Relaxed structures: P4/mmm K2PtCl4(111) on Fd-3m Si(110)

2 cells of K2PtCl4(111) on 6 of Si(110), with [10-1] along [1-10]; the film is strained by +4.4% and −4.7% in the plane and +0.8% along its normal. The learned potential PET-MAD placed the film on the substrate, for up to three pairs of terminations. DFT then relaxed up to 6 Å on each side of the interface, with the rest of the substrate held and the rest of the film rigid, and the same atoms of each slab alone.

The interface (48 Cl, 12 H, 24 K, 12 Pt and 144 Si atoms), relaxed in r2SCAN+rVV10:
240
Lattice="-7.6806 0 0 -3.8403 -16.293 0 0 0 56" pbc="T T F"
H -7.673 -14.07 6.571
H -3.832 -14.07 6.571
H -9.589 -11.713 6.571
H -5.749 -11.713 6.571
H -7.673 -8.639 6.571
H -3.832 -8.639 6.571
H -5.749 -6.282 6.571
H -1.909 -6.282 6.571
H -7.673 -3.208 6.571
H -3.832 -3.208 6.571
H -5.749 -0.851 6.571
H -1.909 -0.851 6.571
Si -9.593 -16.273 7.786
Si -5.753 -16.273 7.786
Si -7.672 -14.938 7.787
Si -3.832 -14.938 7.787
Si -9.593 -10.842 7.786
Si -5.753 -10.842 7.786
Si -7.672 -9.507 7.787
Si -3.832 -9.507 7.787
Si -5.753 -5.411 7.786
Si -1.913 -5.411 7.786
Si -7.672 -4.076 7.787
Si -3.832 -4.076 7.787
Si -7.675 -13.57 9.687
Si -3.834 -13.57 9.687
Si -9.594 -12.216 9.685
Si -5.754 -12.216 9.685
Si -7.675 -8.139 9.687
Si -3.834 -8.139 9.687
Si -5.754 -6.785 9.685
Si -1.913 -6.785 9.685
Si -7.675 -2.708 9.687
Si -3.834 -2.708 9.687
Si -5.754 -1.354 9.685
Si -1.914 -1.354 9.685
Si -9.598 -16.289 11.601
Si -5.758 -16.289 11.601
Si -7.677 -14.934 11.599
Si -3.836 -14.934 11.599
Si -9.598 -10.858 11.601
Si -5.758 -10.858 11.601
Si -7.677 -9.503 11.599
Si -3.836 -9.503 11.599
Si -5.758 -5.427 11.601
Si -1.918 -5.427 11.601
Si -7.677 -4.072 11.599
Si -3.836 -4.072 11.599
Si -7.681 -13.578 13.514
Si -3.84 -13.578 13.514
Si -9.601 -12.22 13.514
Si -5.76 -12.22 13.514
Si -7.681 -8.146 13.514
Si -3.84 -8.146 13.514
Si -5.76 -6.789 13.514
Si -1.92 -6.789 13.514
Si -7.681 -2.716 13.514
Si -3.84 -2.716 13.514
Si -5.76 -1.358 13.514
Si -1.92 -1.358 13.514
Si -7.681 -14.935 15.434
Si -3.84 -14.935 15.434
Si -9.601 -10.862 15.434
Si -5.76 -10.862 15.434
Si -7.681 -9.504 15.434
Si -3.84 -9.504 15.434
Si -5.76 -5.431 15.434
Si -1.92 -5.431 15.434
Si -7.681 -4.073 15.434
Si -3.84 -4.073 15.434
Si -5.76 0 15.434
Si -1.92 0 15.434
Si -7.681 -13.578 17.354
Si -3.84 -13.578 17.354
Si -9.601 -12.22 17.354
Si -5.76 -12.22 17.354
Si -7.681 -8.146 17.354
Si -3.84 -8.146 17.354
Si -5.76 -6.789 17.354
Si -1.92 -6.789 17.354
Si -7.681 -2.716 17.354
Si -3.84 -2.716 17.354
Si -5.76 -1.358 17.354
Si -1.92 -1.358 17.354
Si -7.681 -14.935 19.274
Si -3.84 -14.935 19.274
Si -9.601 -10.862 19.274
Si -5.76 -10.862 19.274
Si -7.681 -9.504 19.274
Si -3.84 -9.504 19.274
Si -5.76 -5.431 19.274
Si -1.92 -5.431 19.274
Si -7.681 -4.073 19.274
Si -3.84 -4.073 19.274
Si -5.76 0 19.274
Si -1.92 0 19.274
Si -7.681 -13.578 21.195
Si -3.84 -13.578 21.195
Si -9.601 -12.22 21.195
Si -5.76 -12.22 21.195
Si -7.681 -8.146 21.195
Si -3.84 -8.146 21.195
Si -5.76 -6.789 21.195
Si -1.92 -6.789 21.195
Si -7.681 -2.716 21.195
Si -3.84 -2.716 21.195
Si -5.76 -1.358 21.195
Si -1.92 -1.358 21.195
Si -7.681 -14.935 23.115
Si -3.84 -14.935 23.115
Si -9.601 -10.862 23.115
Si -5.76 -10.862 23.115
Si -7.681 -9.504 23.115
Si -3.84 -9.504 23.115
Si -5.76 -5.431 23.115
Si -1.92 -5.431 23.115
Si -7.681 -4.073 23.115
Si -3.84 -4.073 23.115
Si -5.76 0 23.115
Si -1.92 0 23.115
Si -7.702 -8.135 25.04
Si -3.838 -8.139 25.04
Si -5.766 -6.791 25.035
Si -7.684 -2.738 25.038
Si -3.829 -2.719 25.018
Si -5.758 -1.393 24.991
Si -1.911 -1.365 25.031
Si -7.686 -13.584 25.061
Si -3.844 -13.581 25.076
Si -9.604 -12.203 25.075
Si -5.771 -12.204 25.067
Si -1.927 -6.757 25.053
Si -5.744 -5.413 26.924
Si -3.849 -4.036 26.943
Si -5.727 -0.081 26.918
Si -3.826 -15.059 26.976
Si -7.667 -14.989 26.966
Si -9.626 -10.89 27.045
Si -5.824 -10.776 26.988
Si -3.841 -9.508 26.997
Si -7.756 -9.444 27.009
Si -1.933 -5.391 26.971
Si -7.657 -4.041 26.993
Si -1.929 -0.073 27.001
Si -3.875 -7.669 28.435
Si -3.712 -13.288 28.453
Si -5.822 -12.431 28.613
Si -7.748 -7.794 28.695
Si -5.709 -1.599 28.703
Si -1.88 -1.648 28.767
Si -7.807 -13.66 28.899
Si -5.792 -6.496 29.024
Si -3.829 -2.949 29.014
Si -9.558 -12.077 29.098
Si -1.989 -6.486 29.091
Si -7.623 -2.939 29.075
Cl -5.727 -0.009 30.391
Cl -1.918 -0.553 30.642
Cl -7.789 -8.903 30.729
Pt -7.952 -14.671 30.945
Cl -6.253 -13.336 31.774
K -2.225 -3.694 31.846
Cl -3.02 -9.406 32.097
Pt -9.207 -7.633 32.16
K -5.405 -7.605 32.218
K -8.659 -11.617 32.312
Cl -7.763 -5.821 32.284
K -3.879 -15.256 32.368
Cl -8.666 -14.992 33.45
Cl -2.925 -6.492 33.617
Cl -7.926 -2.034 33.701
Cl -6.089 -10.38 33.787
K -6.611 -13.407 35.244
Cl -2.975 -2.939 35.169
Pt -7.438 -9.282 35.307
K -3.603 -9.286 35.28
Cl -6.071 -7.415 35.303
K -8.381 -5.178 35.309
K -5.511 -1.104 35.288
Pt -1.64 -1.053 35.269
Cl -4.154 -15.45 35.378
Cl -8.799 -11.157 35.369
Cl -8.825 -8.186 36.791
Cl -3.064 -0.04 36.791
Cl -4.165 -12.054 36.946
Cl -6.085 -3.908 36.946
K -4.564 -15.01 38.445
K -9.371 -10.945 38.446
Pt -5.527 -10.939 38.446
Cl -4.167 -9.05 38.422
K -6.484 -6.863 38.445
Pt -7.448 -2.793 38.446
K -3.611 -2.798 38.446
Cl -6.088 -0.904 38.422
Cl -6.887 -12.828 38.47
Cl -1.126 -4.681 38.47
Cl -6.891 -9.827 39.946
Cl -1.131 -1.68 39.946
Cl -9.912 -13.695 40.101
Cl -4.151 -5.548 40.101
Cl -4.953 -14.468 41.625
K -7.438 -12.585 41.602
Pt -3.594 -12.579 41.601
Cl -9.915 -10.691 41.577
K -4.551 -8.504 41.6
Cl -6.873 -6.322 41.625
Pt -5.514 -4.433 41.601
K -1.677 -4.439 41.602
Cl -4.154 -2.544 41.577
K -6.471 -0.357 41.6
Cl -4.958 -11.467 43.101
Cl -6.878 -3.321 43.101
Cl -7.979 -15.335 43.256
Cl -2.218 -7.189 43.256
K -5.535 -14.281 44.748
Pt -9.373 -14.236 44.738
Cl -8.012 -12.36 44.721
K -7.455 -6.135 44.748
Pt -3.612 -6.09 44.738
Cl -2.252 -4.214 44.721
Cl -10.72 -16.128 44.76
K -2.631 -10.164 44.781
Cl -4.96 -7.981 44.76
K -4.552 -2.018 44.781
Cl -10.767 -13.127 46.223
Cl -5.007 -4.981 46.223
Cl -7.944 -9.039 46.552
Cl -2.184 -0.892 46.552
K -11.185 -15.868 47.845
Cl -6.093 -14.143 47.849
K -5.424 -7.722 47.845
Cl -8.013 -5.996 47.849
Pt -7.467 -16 47.942
K -8.409 -12.022 47.891
Pt -9.387 -7.854 47.942
K -2.648 -3.876 47.891
Cl -3.063 -9.742 48.045
Cl -4.983 -1.596 48.045
Cl -8.832 -14.821 49.39
Cl -3.071 -6.675 49.39

The strained slab of P4/mmm K2PtCl4(111) alone (48 Cl, 24 K and 12 Pt atoms), relaxed in r2SCAN+rVV10:
84
Lattice="-7.6806 0 0 -3.8403 -16.293 0 0 0 32" pbc="T T F"
Cl -7.966 -8.742 6.655
Cl -2.205 -0.592 6.654
Cl -6.056 -13.832 8.013
Cl -7.978 -5.686 8.008
Pt -7.406 -15.716 8.102
K -8.374 -11.532 8.115
Pt -9.328 -7.57 8.101
K -2.612 -3.383 8.111
K -11.363 -15.843 8.175
Cl -3.021 -9.428 8.196
K -5.603 -7.697 8.172
Cl -4.941 -1.28 8.193
Cl -8.85 -14.535 9.493
Cl -3.09 -6.386 9.489
Cl -6.028 -10.434 9.808
Cl -7.948 -2.288 9.808
K -6.481 -13.412 11.225
K -8.401 -5.265 11.223
Cl -4.153 -15.588 11.268
Cl -8.772 -11.2 11.303
Pt -7.417 -9.327 11.29
K -3.576 -9.293 11.271
Cl -6.074 -7.441 11.266
Cl -3.011 -3.053 11.302
Pt -1.657 -1.18 11.29
K -5.495 -1.147 11.27
Cl -8.813 -8.23 12.766
Cl -3.053 -0.083 12.766
Cl -4.153 -12.098 12.921
Cl -6.074 -3.951 12.921
K -4.553 -15.053 14.42
Cl -6.875 -12.872 14.445
K -9.36 -10.988 14.422
Pt -5.516 -10.983 14.421
Cl -4.156 -9.094 14.398
K -6.473 -6.907 14.42
Cl -1.115 -4.725 14.445
Pt -7.436 -2.836 14.421
K -3.6 -2.842 14.422
Cl -6.077 -0.948 14.398
Cl -6.88 -9.87 15.921
Cl -1.12 -1.724 15.921
Cl -9.901 -13.739 16.076
Cl -4.14 -5.592 16.076
Cl -4.942 -14.512 17.6
K -7.427 -12.629 17.577
Pt -3.583 -12.623 17.576
Cl -9.904 -10.735 17.553
K -4.54 -8.547 17.575
Cl -6.862 -6.366 17.6
Pt -5.503 -4.477 17.576
K -1.666 -4.482 17.577
Cl -4.143 -2.588 17.553
K -6.46 -0.401 17.575
Cl -4.947 -11.511 19.076
Cl -6.867 -3.364 19.076
Cl -7.967 -15.379 19.231
Cl -2.207 -7.232 19.231
Cl -10.709 -16.172 20.735
Pt -9.361 -14.28 20.713
K -5.523 -14.325 20.723
Cl -8.001 -12.404 20.697
Cl -4.949 -8.025 20.735
K -7.444 -6.178 20.723
Pt -3.601 -6.133 20.713
Cl -2.241 -4.258 20.697
K -2.62 -10.208 20.756
K -4.54 -2.061 20.756
Cl -10.756 -13.171 22.198
Cl -4.996 -5.024 22.198
Cl -7.933 -9.082 22.527
Cl -2.173 -0.936 22.527
K -11.174 -15.912 23.82
Cl -6.082 -14.187 23.824
K -5.413 -7.766 23.82
Cl -8.002 -6.04 23.824
Pt -7.456 -16.044 23.918
K -8.398 -12.066 23.866
Pt -9.376 -7.897 23.918
K -2.637 -3.92 23.866
Cl -3.052 -9.786 24.02
Cl -4.972 -1.639 24.02
Cl -8.821 -14.865 25.365
Cl -3.06 -6.718 25.365
